Relaxed structures from a DFT study of W on C's site in SiC (P63mc)

They can include metastable forms and reference structures, such as a clean host or a free molecule. Learned potentials proposed many of the starting structures, and made any amorphous part.

A periodic cell (C91Si92W), relaxed in r2SCAN:
184
Lattice="1.5389 7.9964 10.0772 10.7724 7.9964 0 -9.2335 10.6619 0" pbc="T T T"
Si 6.153 5.346 0.015
Si -1.547 7.987 0.017
Si 1.544 7.987 0.017
Si 4.617 8.009 0.001
Si -3.075 10.664 0.001
Si 0.001 10.656 0.007
Si 3.081 10.664 0.006
Si -4.612 13.333 0.003
Si -1.537 13.333 0.007
Si 1.542 13.329 0.009
C 1.707 2.767 1.718
C 0.001 5.339 1.882
C 3.097 5.352 1.879
C -4.622 8.003 1.881
C -1.545 7.997 1.9
C 1.546 7.997 1.897
C 4.621 8.008 1.889
C 7.673 7.986 1.859
C -6.154 10.663 1.877
C -3.074 10.666 1.888
C 0.004 10.663 1.894
C 3.086 10.662 1.892
C 6.164 10.674 1.874
C 9.242 10.702 1.858
C -4.597 13.33 1.887
C -1.529 13.333 1.894
C 1.545 13.328 1.894
C 4.617 13.326 1.877
C 7.691 13.343 1.885
C -3.073 15.999 1.898
C 0.013 15.996 1.883
C 3.085 15.985 1.879
C 1.574 18.651 1.86
Si 0.205 1.9 2.084
Si -1.543 4.471 2.532
Si 1.556 4.475 2.498
Si -3.088 7.121 2.523
Si 0.001 7.115 2.521
Si 3.086 7.117 2.522
Si 6.149 7.108 2.518
Si -4.614 9.779 2.515
Si -1.537 9.777 2.521
Si 1.545 9.776 2.52
Si 4.628 9.78 2.519
Si 7.692 9.761 2.483
Si -6.127 12.439 2.501
Si -3.068 12.444 2.519
Si 0.005 12.441 2.521
Si 3.082 12.44 2.518
Si 6.159 12.447 2.512
Si -4.613 15.106 2.519
Si -1.531 15.111 2.522
Si 1.548 15.104 2.519
Si 4.62 15.098 2.513
Si -0.015 17.774 2.488
Si 3.098 17.755 2.53
W 0.713 19.958 3.942
C 1.495 4.405 4.384
C -0.001 7.127 4.412
C 3.071 7.096 4.412
C -4.613 9.786 4.408
C -1.538 9.784 4.412
C 1.546 9.777 4.412
C 4.633 9.773 4.414
C 7.699 9.757 4.399
C -6.22 12.426 4.386
C -3.096 12.448 4.411
C -0.007 12.44 4.413
C 3.077 12.437 4.411
C 6.159 12.437 4.408
C 9.176 12.566 4.431
C -4.631 15.096 4.408
C -1.531 15.114 4.417
C 1.544 15.096 4.415
C 4.638 15.07 4.407
C 7.673 15.149 4.415
C 3.155 17.658 4.431
C -3.086 17.762 4.412
C -0.011 17.773 4.407
Si 2.835 21.189 4.917
Si -0.002 5.353 5.03
Si -1.544 8.01 5.035
Si 1.54 8.001 5.03
Si 4.612 7.989 5.033
Si -3.079 10.671 5.032
Si 0.001 10.664 5.031
Si 3.086 10.662 5.03
Si 6.181 10.666 5.035
Si -4.668 13.317 5.022
Si -1.549 13.332 5.033
Si 1.534 13.322 5.034
Si 4.622 13.313 5.029
Si 7.651 13.394 5.049
Si -6.189 15.959 5.021
Si -3.088 15.984 5.034
Si 0.016 15.999 5.046
Si 6.143 16.013 5.036
Si 4.624 18.656 5.032
Si 3.11 15.925 5.051
Si -1.56 18.642 5.067
Si 9.112 10.903 5.249
Si 1.683 18.429 5.254
C 1.538 7.997 6.917
C -3.083 10.667 6.919
C -0.004 10.663 6.918
C 3.083 10.665 6.916
C 6.165 10.661 6.921
C -4.64 13.322 6.911
C -1.55 13.328 6.919
C 1.535 13.327 6.921
C 4.619 13.333 6.913
C 7.675 13.348 6.939
C 10.768 13.331 6.923
C -6.171 15.98 6.909
C -3.082 15.991 6.921
C 0.001 15.986 6.937
C 3.081 15.969 6.943
C 6.146 16.006 6.924
C 9.228 15.998 6.923
C -4.613 18.653 6.918
C -1.532 18.659 6.936
C 4.611 18.659 6.927
C 3.016 21.292 6.885
C 1.565 18.584 7.072
C -0.049 21.385 7.067
Si -0.002 8.886 7.544
Si 3.082 8.881 7.535
Si -1.546 11.555 7.543
Si 1.536 11.552 7.535
Si 4.634 11.56 7.52
Si -3.096 14.212 7.546
Si -7.698 16.878 7.543
Si -4.627 16.87 7.544
Si 7.688 16.889 7.55
Si 4.573 22.189 7.518
Si 7.655 11.587 7.623
Si -0.011 14.209 7.555
Si 3.08 14.202 7.562
Si 6.146 14.235 7.561
Si 9.229 14.22 7.555
Si 1.544 16.825 7.629
Si -1.54 16.875 7.564
Si 4.61 16.884 7.563
Si -3.077 19.548 7.559
Si 3.082 19.547 7.588
Si 6.148 19.547 7.55
Si 0.01 19.553 7.56
Si 1.54 22.222 7.585
C 3.087 8.892 9.424
C -1.544 11.56 9.436
C 1.547 11.556 9.425
C 4.665 11.581 9.388
C -3.085 14.217 9.442
C -0.005 14.213 9.45
C 9.234 14.215 9.448
C -4.621 16.88 9.439
C 7.692 16.89 9.443
C 10.77 16.883 9.442
C 6.154 19.547 9.444
C 4.607 22.207 9.43
C 3.081 24.875 9.436
C 3.081 14.21 9.455
C 6.158 14.234 9.454
C -1.539 16.88 9.456
C 1.538 16.853 9.502
C 4.612 16.884 9.458
C 0.001 19.549 9.461
C 3.084 19.549 9.476
C -3.076 19.551 9.452
C -1.55 22.231 9.495
C 1.547 22.218 9.472
Si 1.543 7.991 10.041
Si -0.006 10.672 10.04
Si 3.142 10.702 9.955
Si -1.546 13.333 10.072
Si 1.536 13.329 10.071
Si 4.629 13.338 10.068
Si -3.084 15.994 10.07
Si 9.225 15.992 10.057
Si -4.616 18.656 10.065
Si 7.693 18.666 10.064
Si 6.148 21.324 10.063
Si 1.543 23.992 10.074
Si 4.616 23.982 10.063

A periodic cell (C91Si92W, charge -2), relaxed in r2SCAN:
184
Lattice="1.5389 7.9964 10.0772 10.7724 7.9964 0 -9.2335 10.6619 0" pbc="T T T"
Si 0.004 0.091 0.033
Si -1.465 2.628 0.029
Si 6.151 5.341 0.013
Si -1.547 7.986 0.016
Si 1.543 7.986 0.015
Si 4.615 8.008 0.002
Si -3.074 10.667 0.002
Si 0.002 10.658 0.002
Si 3.085 10.666 0.005
Si -4.622 13.332 0.005
Si -1.537 13.337 0.004
Si 1.543 13.334 0.006
Si 0.008 16.008 0
Si 0.158 1.867 1.832
C 1.73 2.779 1.768
C 7.65 7.97 1.839
C -0.004 5.334 1.889
C 3.092 5.356 1.883
C -4.624 8.005 1.882
C -1.545 7.997 1.9
C 1.541 7.997 1.896
C 4.612 8.006 1.889
C -6.161 10.66 1.884
C -3.076 10.66 1.889
C 0.002 10.662 1.89
C 3.078 10.661 1.892
C 6.148 10.66 1.871
C 9.167 10.729 1.921
C -4.593 13.32 1.888
C -1.531 13.324 1.892
C 1.544 13.328 1.892
C 4.621 13.318 1.877
C 7.686 13.352 1.886
C -3.084 15.988 1.897
C -0.01 15.981 1.882
C 3.092 15.971 1.881
C 1.56 18.564 1.927
Si 1.557 4.461 2.508
Si -3.092 7.12 2.519
Si 0 7.108 2.522
Si 3.084 7.116 2.519
Si 6.145 7.101 2.507
Si 7.694 9.748 2.49
Si -4.621 9.781 2.517
Si -1.538 9.775 2.52
Si 1.542 9.774 2.519
Si 4.624 9.777 2.512
Si -6.136 12.443 2.51
Si -3.069 12.441 2.516
Si 0.005 12.44 2.518
Si 3.082 12.439 2.514
Si 6.166 12.432 2.508
Si -4.622 15.098 2.517
Si -1.537 15.104 2.516
Si 1.541 15.113 2.514
Si 4.621 15.09 2.51
Si 3.087 17.737 2.548
Si -0.024 17.774 2.494
Si -1.559 4.467 2.551
W 0.737 19.966 3.844
C 1.503 4.418 4.394
C 0.003 7.129 4.413
C 3.077 7.099 4.412
C -4.606 9.784 4.412
C -1.533 9.783 4.411
C 1.55 9.778 4.411
C 4.64 9.773 4.41
C 7.711 9.757 4.399
C -6.202 12.424 4.396
C -3.088 12.447 4.411
C -0.001 12.439 4.411
C 3.081 12.436 4.407
C 6.165 12.434 4.407
C 9.185 12.572 4.447
C -4.628 15.097 4.41
C -1.526 15.112 4.416
C 1.548 15.098 4.411
C 4.64 15.064 4.407
C 7.672 15.146 4.413
C 3.17 17.656 4.446
C -3.071 17.764 4.406
C -0.001 17.777 4.405
Si 2.836 21.188 4.887
Si 0.005 5.354 5.038
Si -1.544 8.006 5.031
Si 1.545 8.001 5.035
Si 4.625 7.988 5.026
Si -3.072 10.671 5.034
Si 0.006 10.664 5.035
Si 3.093 10.661 5.032
Si 6.197 10.662 5.032
Si -4.662 13.316 5.023
Si -1.543 13.332 5.035
Si 1.538 13.326 5.029
Si 4.628 13.308 5.03
Si -6.187 15.963 5.026
Si -3.081 15.987 5.031
Si 0.024 16.01 5.04
Si 6.144 16.01 5.035
Si 4.63 18.657 5.037
Si 7.658 13.388 5.052
Si 3.113 15.928 5.054
Si -1.536 18.652 5.061
Si 9.149 10.878 5.221
Si 1.682 18.466 5.223
C 1.541 8 6.919
C -3.076 10.667 6.921
C 0.001 10.66 6.918
C 3.084 10.663 6.914
C 6.165 10.658 6.921
C -4.633 13.324 6.913
C -1.544 13.323 6.922
C 1.538 13.33 6.912
C 4.618 13.327 6.916
C 7.673 13.345 6.94
C 10.774 13.335 6.93
C -6.169 15.985 6.915
C -3.078 15.99 6.921
C 0.002 15.986 6.935
C 3.083 15.967 6.945
C 6.146 16.002 6.924
C 9.226 15.993 6.912
C -4.607 18.65 6.907
C -1.527 18.66 6.937
C 4.617 18.66 6.932
C 3.022 21.294 6.877
C 1.568 18.593 7.054
C -0.039 21.381 7.051
Si 3.09 8.878 7.541
Si 1.538 11.557 7.542
Si 4.631 11.553 7.536
Si -3.089 14.211 7.549
Si -4.624 16.873 7.546
Si 7.69 16.888 7.549
Si 4.574 22.191 7.516
Si -0.007 8.882 7.553
Si -1.536 11.549 7.567
Si 7.662 11.579 7.614
Si -0.006 14.209 7.556
Si 3.08 14.2 7.566
Si 6.145 14.23 7.565
Si 9.231 14.218 7.555
Si 1.545 16.834 7.616
Si -7.695 16.888 7.57
Si -1.537 16.877 7.562
Si 4.611 16.885 7.564
Si -3.076 19.545 7.559
Si 6.155 19.549 7.554
Si 0.016 19.555 7.556
Si 3.083 19.552 7.582
Si 1.545 22.22 7.581
C 3.115 8.884 9.41
C 1.551 11.583 9.411
C 4.65 11.571 9.401
C -3.079 14.213 9.444
C 9.228 14.207 9.443
C -4.618 16.878 9.441
C 7.681 16.89 9.435
C 10.736 16.865 9.427
C 6.158 19.549 9.445
C 4.608 22.212 9.429
C -1.519 11.543 9.452
C -0.004 14.216 9.45
C 3.079 14.212 9.459
C 6.153 14.231 9.456
C -1.54 16.882 9.457
C 1.536 16.856 9.494
C 4.609 16.886 9.457
C -3.074 19.547 9.454
C 0.004 19.55 9.459
C 3.086 19.551 9.473
C -1.553 22.226 9.489
C 1.548 22.222 9.469
C 3.079 24.906 9.457
Si 3.097 10.674 10.003
Si 9.212 15.984 10.048
Si -1.537 13.316 10.075
Si 1.533 13.325 10.074
Si 4.623 13.326 10.073
Si -3.084 15.99 10.071
Si -4.62 18.655 10.067
Si 7.707 18.664 10.067
Si 6.15 21.326 10.063
Si 4.606 23.997 10.067

A periodic cell (C91Si92W, charge -1, atomic moments summing to 0.4 μB), relaxed in r2SCAN:
184
Lattice="1.5389 7.9964 10.0772 10.7724 7.9964 0 -9.2335 10.6619 0" pbc="T T T"
Si 6.153 5.345 0.013
Si -1.546 7.988 0.015
Si 1.545 7.988 0.016
Si 4.618 8.009 0.001
Si -3.073 10.666 0
Si 0.003 10.659 0.004
Si 3.084 10.666 0.005
Si -4.615 13.334 0.003
Si -1.536 13.335 0.004
Si 1.544 13.332 0.006
C 1.726 2.777 1.743
C 7.662 7.979 1.849
Si 0.179 1.883 1.934
C -0.001 5.337 1.886
C 3.096 5.356 1.881
C -4.621 8.006 1.881
C -1.543 7.998 1.899
C 1.544 7.998 1.896
C 4.617 8.009 1.888
C -6.157 10.663 1.881
C -3.074 10.664 1.887
C 0.004 10.663 1.891
C 3.083 10.663 1.891
C 6.155 10.668 1.872
C 9.199 10.719 1.887
C -4.593 13.326 1.886
C -1.529 13.33 1.892
C 1.545 13.328 1.892
C 4.62 13.323 1.876
C 7.689 13.35 1.885
C -3.078 15.994 1.896
C 0.002 15.988 1.88
C 3.09 15.978 1.879
C 1.567 18.601 1.891
Si -1.551 4.47 2.542
Si 1.559 4.468 2.504
Si -3.089 7.122 2.521
Si 0.002 7.112 2.521
Si 3.087 7.118 2.52
Si 6.148 7.106 2.512
Si -4.617 9.782 2.515
Si -1.537 9.777 2.52
Si 1.544 9.776 2.519
Si 4.627 9.78 2.516
Si 7.693 9.757 2.486
Si -6.13 12.443 2.506
Si -3.067 12.443 2.516
Si 0.006 12.441 2.519
Si 3.083 12.44 2.515
Si 6.163 12.441 2.51
Si -4.616 15.103 2.517
Si -1.533 15.108 2.518
Si 1.546 15.109 2.515
Si 4.622 15.095 2.511
Si 3.092 17.746 2.54
Si -0.017 17.774 2.49
W 0.736 19.969 3.874
C 1.501 4.413 4.388
C 0.003 7.129 4.413
C 3.076 7.099 4.412
C -4.608 9.787 4.409
C -1.534 9.785 4.412
C 1.549 9.779 4.411
C 4.638 9.775 4.412
C 7.708 9.759 4.397
C -6.209 12.427 4.39
C -3.091 12.449 4.41
C -0.002 12.441 4.412
C 3.08 12.438 4.409
C 6.163 12.437 4.407
C 9.182 12.57 4.439
C -4.628 15.098 4.408
C -1.527 15.116 4.415
C 1.548 15.099 4.412
C 4.641 15.069 4.406
C 7.675 15.149 4.414
C 3.163 17.659 4.438
C -3.076 17.766 4.409
C -0.003 17.778 4.403
Si 2.835 21.189 4.897
Si 0.003 5.354 5.033
Si -1.542 8.01 5.033
Si 1.545 8.002 5.033
Si 4.62 7.991 5.029
Si -3.075 10.673 5.032
Si 0.005 10.666 5.033
Si 3.091 10.663 5.031
Si 6.192 10.665 5.032
Si -4.664 13.318 5.021
Si -1.544 13.334 5.033
Si 1.537 13.326 5.032
Si 4.626 13.312 5.029
Si 7.657 13.392 5.05
Si -6.186 15.962 5.022
Si -3.083 15.988 5.031
Si 0.022 16.008 5.041
Si 6.146 16.013 5.034
Si 4.628 18.658 5.033
Si 3.113 15.929 5.052
Si -1.544 18.65 5.061
Si 9.137 10.888 5.23
Si 1.683 18.455 5.233
C 1.541 8 6.919
C -3.079 10.668 6.919
C -0.001 10.663 6.919
C 3.085 10.666 6.916
C 6.167 10.661 6.919
C -4.635 13.324 6.911
C -1.546 13.328 6.919
C 1.537 13.329 6.917
C 4.62 13.332 6.913
C 7.676 13.348 6.939
C 10.773 13.334 6.925
C -6.168 15.983 6.911
C -3.079 15.992 6.92
C 0.003 15.988 6.935
C 3.083 15.97 6.943
C 6.147 16.005 6.923
C 9.229 15.997 6.919
C -4.609 18.653 6.913
C -1.527 18.661 6.935
C 4.615 18.661 6.928
C 3.021 21.294 6.879
C 1.567 18.59 7.059
C -0.042 21.383 7.055
Si 3.087 8.882 7.54
Si 1.538 11.555 7.54
Si 4.635 11.558 7.527
Si -3.092 14.213 7.546
Si -4.624 16.873 7.544
Si 7.69 16.89 7.549
Si 4.575 22.191 7.515
Si -0.002 8.886 7.55
Si -1.541 11.554 7.553
Si 7.661 11.584 7.616
Si -0.007 14.211 7.555
Si 3.081 14.202 7.563
Si 6.147 14.234 7.562
Si 9.232 14.22 7.554
Si 1.546 16.832 7.621
Si -7.695 16.883 7.554
Si -1.537 16.878 7.561
Si 4.612 16.886 7.563
Si -3.074 19.548 7.558
Si 6.151 19.549 7.551
Si 0.014 19.555 7.555
Si 3.083 19.551 7.583
Si 1.544 22.221 7.58
C 3.1 8.89 9.421
C -1.533 11.555 9.442
C 1.549 11.569 9.422
C 4.66 11.578 9.393
C -3.081 14.217 9.442
C -0.003 14.216 9.45
C 9.233 14.213 9.445
C -4.618 16.88 9.439
C 7.689 16.891 9.438
C 10.758 16.877 9.44
C 6.157 19.549 9.444
C 4.609 22.21 9.428
C 3.081 24.888 9.444
C 3.081 14.212 9.457
C 6.157 14.234 9.454
C -1.538 16.882 9.454
C 1.538 16.856 9.497
C 4.612 16.886 9.457
C 0.004 19.55 9.458
C -3.074 19.55 9.452
C 3.086 19.551 9.473
C -1.55 22.23 9.491
C 1.549 22.22 9.468
Si 3.125 10.692 9.982
Si 1.545 8.027 10.073
Si 0.025 10.656 10.071
Si -1.541 13.327 10.073
Si 1.536 13.329 10.074
Si 4.628 13.334 10.07
Si -3.083 15.994 10.069
Si 9.22 15.989 10.054
Si -4.617 18.657 10.067
Si 7.699 18.666 10.065
Si 6.15 21.326 10.062
Si 1.545 23.997 10.074
Si 4.614 23.989 10.064

A periodic cell (C91Si92W, charge +1, atomic moments summing to 0.8 μB), relaxed in r2SCAN:
184
Lattice="1.5389 7.9964 10.0772 10.7724 7.9964 0 -9.2335 10.6619 0" pbc="T T T"
Si 6.152 5.346 0.016
Si -1.548 7.987 0.02
Si 1.544 7.988 0.02
Si 4.616 8.008 0.003
Si -3.079 10.661 0.009
Si 0.001 10.656 0.015
Si 3.079 10.663 0.009
Si -4.611 13.332 0.006
Si -1.538 13.333 0.014
Si 1.543 13.328 0.012
C 1.703 2.764 1.733
C 0 5.338 1.884
C 3.096 5.353 1.882
C -4.622 8.001 1.883
C -1.545 7.997 1.902
C 1.545 7.997 1.9
C 4.62 8.008 1.892
C 7.677 7.989 1.873
C -6.155 10.663 1.879
C -3.076 10.665 1.893
C 0.002 10.663 1.898
C 3.083 10.663 1.895
C 6.155 10.676 1.875
C 9.241 10.69 1.865
C -4.597 13.331 1.889
C -1.53 13.332 1.898
C 1.543 13.327 1.897
C 4.615 13.328 1.88
C 7.691 13.338 1.886
C -3.074 16 1.9
C 0.01 15.988 1.882
C 3.08 15.989 1.882
C 1.562 18.657 1.867
Si 0.197 1.897 2.056
Si -1.542 4.475 2.529
Si 1.557 4.481 2.499
Si -3.087 7.12 2.524
Si 0 7.117 2.524
Si 3.085 7.118 2.525
Si 6.145 7.108 2.522
Si -4.614 9.776 2.518
Si -1.538 9.776 2.525
Si 1.542 9.775 2.525
Si 4.621 9.78 2.521
Si 7.671 9.768 2.481
Si -6.121 12.438 2.502
Si -3.068 12.442 2.524
Si 0.004 12.439 2.527
Si 3.081 12.439 2.521
Si 6.155 12.449 2.513
Si -4.613 15.107 2.52
Si -1.536 15.107 2.525
Si 1.548 15.1 2.521
Si 4.62 15.1 2.515
Si -0.02 17.753 2.485
Si 3.1 17.755 2.528
W 0.716 19.956 3.951
C 1.498 4.412 4.386
C -0.001 7.125 4.415
C 3.071 7.097 4.415
C -4.614 9.784 4.411
C -1.538 9.783 4.416
C 1.545 9.777 4.416
C 4.633 9.773 4.416
C 7.708 9.762 4.397
C -6.212 12.426 4.387
C -3.095 12.447 4.414
C -0.007 12.441 4.418
C 3.076 12.438 4.414
C 6.159 12.438 4.409
C 9.183 12.557 4.43
C -4.63 15.098 4.41
C -1.532 15.117 4.419
C 1.544 15.098 4.416
C 4.638 15.075 4.409
C 7.676 15.146 4.417
C 3.149 17.671 4.43
C -3.087 17.764 4.416
C -0.004 17.78 4.404
Si 2.885 21.219 4.935
Si 0.001 5.356 5.036
Si -1.543 8.011 5.039
Si 1.54 8.002 5.035
Si 4.609 7.991 5.038
Si -3.078 10.67 5.036
Si 0.001 10.665 5.036
Si 3.083 10.664 5.035
Si 6.169 10.673 5.041
Si -4.66 13.32 5.027
Si -1.548 13.331 5.038
Si 1.533 13.321 5.039
Si 4.619 13.315 5.033
Si -6.182 15.965 5.026
Si -3.088 15.983 5.04
Si 6.145 16.012 5.04
Si 4.629 18.657 5.038
Si 7.65 13.394 5.05
Si 3.11 15.925 5.053
Si 0.016 15.987 5.052
Si -1.57 18.637 5.073
Si 9.083 10.918 5.266
Si 1.68 18.399 5.273
C 1.536 7.998 6.922
C -3.084 10.665 6.923
C -0.006 10.663 6.923
C 3.081 10.665 6.921
C 6.163 10.66 6.924
C -4.64 13.322 6.915
C -1.552 13.328 6.923
C 1.534 13.329 6.926
C 4.618 13.333 6.916
C 7.677 13.343 6.939
C 10.766 13.329 6.926
C -6.173 15.981 6.913
C -3.083 15.991 6.925
C -0.001 15.987 6.939
C 3.078 15.974 6.943
C 6.146 16.004 6.927
C 9.227 15.996 6.927
C -4.615 18.652 6.923
C -1.534 18.658 6.939
C 4.609 18.659 6.929
C 3.018 21.293 6.888
C 1.552 18.592 7.074
C -0.048 21.37 7.068
Si -0.005 8.886 7.546
Si 3.08 8.882 7.538
Si -1.548 11.555 7.546
Si 1.534 11.553 7.538
Si 4.63 11.561 7.524
Si -7.699 16.879 7.545
Si -4.628 16.87 7.548
Si 4.578 22.193 7.525
Si 7.65 11.585 7.627
Si -3.097 14.212 7.551
Si -0.013 14.208 7.559
Si 3.079 14.203 7.564
Si 6.145 14.234 7.564
Si 9.227 14.221 7.559
Si 1.54 16.823 7.635
Si -1.543 16.872 7.569
Si 4.611 16.883 7.567
Si 7.687 16.888 7.554
Si -3.082 19.547 7.564
Si -0.002 19.547 7.584
Si 3.083 19.548 7.591
Si 6.148 19.546 7.554
Si 1.541 22.222 7.587
C 3.085 8.893 9.43
C -1.545 11.56 9.44
C 1.546 11.557 9.43
C 4.665 11.581 9.395
C -3.086 14.217 9.446
C -4.623 16.88 9.443
C 7.692 16.89 9.448
C 10.769 16.884 9.446
C 6.151 19.548 9.448
C 4.606 22.207 9.434
C 3.078 24.875 9.44
C -0.005 14.213 9.453
C 3.08 14.211 9.457
C 6.159 14.234 9.456
C 9.233 14.217 9.453
C -1.54 16.88 9.46
C 1.537 16.855 9.504
C 4.612 16.884 9.46
C -0.002 19.547 9.472
C 3.081 19.549 9.476
C -3.077 19.55 9.456
C -1.548 22.23 9.496
C 1.545 22.215 9.471
Si 1.541 7.99 10.033
Si -0.008 10.673 10.032
Si 3.142 10.703 9.957
Si -1.547 13.334 10.072
Si 1.536 13.332 10.072
Si 4.629 13.341 10.07
Si -3.085 15.993 10.072
Si 9.224 15.993 10.061
Si -4.617 18.654 10.067
Si 7.69 18.666 10.063
Si 6.147 21.324 10.066
Si 1.54 23.99 10.073
Si 4.615 23.982 10.065

A periodic cell (C91Si92W, charge +3, atomic moments summing to 0.8 μB), relaxed in r2SCAN:
184
Lattice="1.5389 7.9964 10.0772 10.7724 7.9964 0 -9.2335 10.6619 0" pbc="T T T"
Si 6.159 5.335 0.002
Si -3.079 10.659 0.001
Si 0 10.662 0.005
Si 3.08 10.66 0.001
Si -4.617 13.322 0.004
Si -1.542 13.322 0.003
Si 1.541 13.322 0.001
Si 4.62 13.321 0.001
C 3.144 5.368 1.849
C 7.631 13.364 1.849
C 1.54 18.469 1.771
C 1.546 2.659 1.905
C 0.001 5.31 1.909
C -4.625 8.001 1.882
C -1.537 7.991 1.884
C 1.539 7.992 1.884
C 4.627 8.007 1.883
C 7.696 7.991 1.883
C -6.155 10.658 1.883
C -3.078 10.658 1.887
C -0.001 10.658 1.889
C 3.075 10.659 1.886
C 6.156 10.662 1.888
C 9.226 10.655 1.905
C -4.614 13.323 1.891
C -1.539 13.319 1.886
C 1.537 13.32 1.885
C 4.609 13.32 1.887
C -3.065 15.993 1.886
C -0.004 15.964 1.878
C 3.087 15.966 1.881
Si 10.772 9.511 2.16
Si -1.654 4.526 2.423
Si 1.656 4.527 2.423
Si -3.092 7.136 2.514
Si 0.001 7.13 2.53
Si 3.095 7.138 2.514
Si 6.153 7.104 2.517
Si -4.61 9.771 2.517
Si -1.538 9.775 2.519
Si 1.536 9.776 2.518
Si 4.61 9.778 2.518
Si 7.662 9.752 2.533
Si -6.123 12.416 2.534
Si -3.067 12.431 2.519
Si 0.001 12.434 2.519
Si 3.071 12.435 2.518
Si 6.125 12.434 2.519
Si -4.582 15.098 2.514
Si -1.537 15.089 2.515
Si 1.541 15.089 2.513
Si 4.622 15.091 2.516
Si -0.032 17.719 2.494
Si 3.113 17.721 2.495
W 10.772 11.179 3.66
C 1.561 4.489 4.404
C 0 7.142 4.415
C 3.077 7.107 4.407
C -4.606 9.772 4.41
C -1.539 9.781 4.411
C 1.535 9.78 4.411
C 4.59 9.775 4.411
C 7.618 9.763 4.424
C -6.08 12.426 4.424
C -3.049 12.443 4.412
C 0.009 12.444 4.412
C 3.076 12.446 4.412
C 6.142 12.443 4.412
C 9.21 12.485 4.403
C -4.603 15.101 4.405
C -1.53 15.116 4.409
C 1.541 15.116 4.408
C 4.615 15.118 4.41
C 7.695 15.104 4.408
C -3.084 17.768 4.409
C -0.001 17.804 4.388
C 3.081 17.804 4.389
Si -1.551 8.017 5.041
Si 1.55 8.017 5.039
Si 4.616 8.002 5.037
Si -3.07 10.668 5.039
Si -0.001 10.669 5.035
Si 3.064 10.672 5.035
Si -4.559 13.331 5.048
Si -1.519 13.334 5.039
Si 1.541 13.333 5.034
Si 4.602 13.34 5.041
Si -6.106 16.007 5.047
Si -3.068 15.997 5.037
Si 0.007 15.993 5.037
Si 3.074 15.994 5.037
Si 6.155 15.998 5.038
Si 1.54 18.614 5.029
Si 4.646 18.649 5.047
Si -1.565 18.652 5.046
Si -0.003 5.431 5.097
Si 6.097 10.671 5.051
Si 7.65 13.345 5.054
Si 9.034 10.663 5.171
Si 3.278 21.324 5.172
C 1.541 7.993 6.925
C -3.073 10.667 6.925
C 0 10.666 6.924
C 3.073 10.668 6.925
C 6.143 10.669 6.934
C -4.604 13.33 6.929
C -1.531 13.336 6.928
C 1.541 13.337 6.924
C 4.615 13.337 6.929
C 7.693 13.33 6.929
C 10.768 13.326 6.935
C -6.144 15.988 6.919
C -3.074 15.997 6.922
C 0.002 16.008 6.921
C 3.08 16.009 6.921
C 6.159 16 6.922
C 9.232 15.994 6.923
C -4.616 18.661 6.922
C -1.542 18.661 6.926
C 1.54 18.705 6.896
C 4.622 18.66 6.927
C -0.03 21.331 6.986
C 3.106 21.329 6.986
Si -0.003 8.889 7.542
Si 3.082 8.89 7.543
Si -1.537 11.556 7.549
Si 1.537 11.557 7.541
Si -7.682 16.872 7.54
Si 1.541 16.887 7.546
Si 4.606 11.559 7.555
Si 7.66 11.567 7.594
Si -3.071 14.223 7.553
Si 0.006 14.224 7.551
Si 3.076 14.226 7.551
Si 6.155 14.23 7.553
Si 9.224 14.227 7.566
Si -4.608 16.888 7.555
Si -1.542 16.884 7.559
Si 4.625 16.884 7.559
Si 7.696 16.889 7.556
Si -0.016 19.542 7.577
Si 3.096 19.541 7.577
Si 6.166 19.548 7.561
Si -3.084 19.551 7.56
Si 1.538 22.213 7.567
Si 4.654 22.222 7.588
C 3.077 8.88 9.443
C 1.538 11.552 9.448
C -3.087 14.222 9.441
C 6.169 14.225 9.44
C -4.619 16.882 9.447
C 1.54 16.89 9.44
C 7.7 16.884 9.449
C 10.775 16.875 9.443
C 1.536 22.201 9.449
C 3.082 24.83 9.411
C -1.539 11.553 9.453
C 4.616 11.553 9.456
C 0.002 14.22 9.454
C 3.079 14.22 9.454
C 9.238 14.214 9.453
C -1.541 16.881 9.45
C 4.62 16.881 9.451
C -3.078 19.548 9.452
C -0.001 19.541 9.457
C 3.077 19.541 9.457
C 6.158 19.544 9.453
C -1.547 22.216 9.47
C 4.626 22.206 9.463
Si 1.541 7.934 9.97
Si -0.001 10.664 10.034
Si 3.077 10.665 10.036
Si -1.556 13.341 10.037
Si 1.54 13.327 10.049
Si 4.637 13.342 10.038
Si -3.08 15.995 10.07
Si 0 16.002 10.069
Si 3.08 16.002 10.069
Si 6.161 15.999 10.07
Si 9.229 15.99 10.068
Si -4.61 18.655 10.067
Si 7.691 18.656 10.073
Si 1.536 23.971 10.066
Si 4.627 23.975 10.071
